Relaxed point defects in Zn11Mg6As2Te14 (Fmm2)

Each is one defect in a periodic cell, named by the atoms that it adds and removes. Nearby atoms may have rearranged, and its site needn't be the most stable one. Unless it was free, the lattice is the bulk crystal's, which may come from another functional.

One Zn vacancy (As4Mg12Te28Zn21), relaxed in r2SCAN:
65
Lattice="-8.7545 -8.816 0 -8.7545 8.816 0 -17.509 0 -12.455" pbc="T T T"
Zn -32.891 -1.936 -12.368
Zn -19.636 -1.936 -12.368
Zn -32.891 1.936 -12.368
Zn -19.636 1.936 -12.368
Te -24.112 -4.543 -10.968
Te -19.66 -4.273 -10.968
Te -19.66 4.273 -10.968
Te -24.112 4.543 -10.968
As -19.651 0 -10.921
As -15.368 0 -10.921
Te -28.481 0 -10.777
Te -24.046 0 -10.777
Zn -17.509 0 -9.699
Zn -26.264 -4.592 -9.479
Zn -21.646 0 -9.467
Zn -13.372 0 -9.467
Zn -26.264 4.592 -9.479
Mg -21.886 -4.408 -9.306
Zn -26.264 0 -9.315
Mg -21.886 4.408 -9.306
Te -17.509 -2.111 -7.954
Te -17.509 2.111 -7.954
Te -17.509 -6.627 -7.763
Te -21.988 -2.086 -7.795
Te -13.03 -2.086 -7.795
Te -21.988 2.086 -7.795
Te -13.03 2.086 -7.795
Te -17.509 6.627 -7.763
Mg -19.7 -2.215 -6.25
Mg -15.318 -2.215 -6.25
Mg -19.7 2.215 -6.25
Mg -15.318 2.215 -6.25
Zn -24.05 -1.998 -6.108
Zn -10.968 -1.998 -6.108
Zn -24.05 1.998 -6.108
Zn -10.968 1.998 -6.108
Zn -8.755 0 -5.998
Te -19.628 -4.536 -4.717
Te -15.39 -4.536 -4.717
As -10.906 0 -4.664
As -6.603 0 -4.664
Te -19.628 4.536 -4.717
Te -15.39 4.536 -4.717
Te -19.7 0 -4.57
Te -15.318 0 -4.57
Zn -8.755 0 -3.284
Zn -13.037 0 -3.16
Zn -4.472 0 -3.16
Zn -17.509 -4.405 -3.116
Mg -13.132 -4.408 -3.106
Zn -17.509 4.405 -3.116
Mg -13.132 4.408 -3.106
Zn -17.509 0 -3.016
Te -8.755 -2.158 -1.72
Te -8.755 2.158 -1.72
Te -13.028 -6.709 -1.561
Te -13.236 -2.108 -1.561
Te -13.236 2.108 -1.561
Te -13.028 6.709 -1.561
Te -8.755 -6.615 -1.548
Te -8.755 6.615 -1.548
Mg -10.943 -2.199 -0.012
Mg -6.566 -2.199 -0.012
Mg -10.943 2.199 -0.012
Mg -6.566 2.199 -0.012
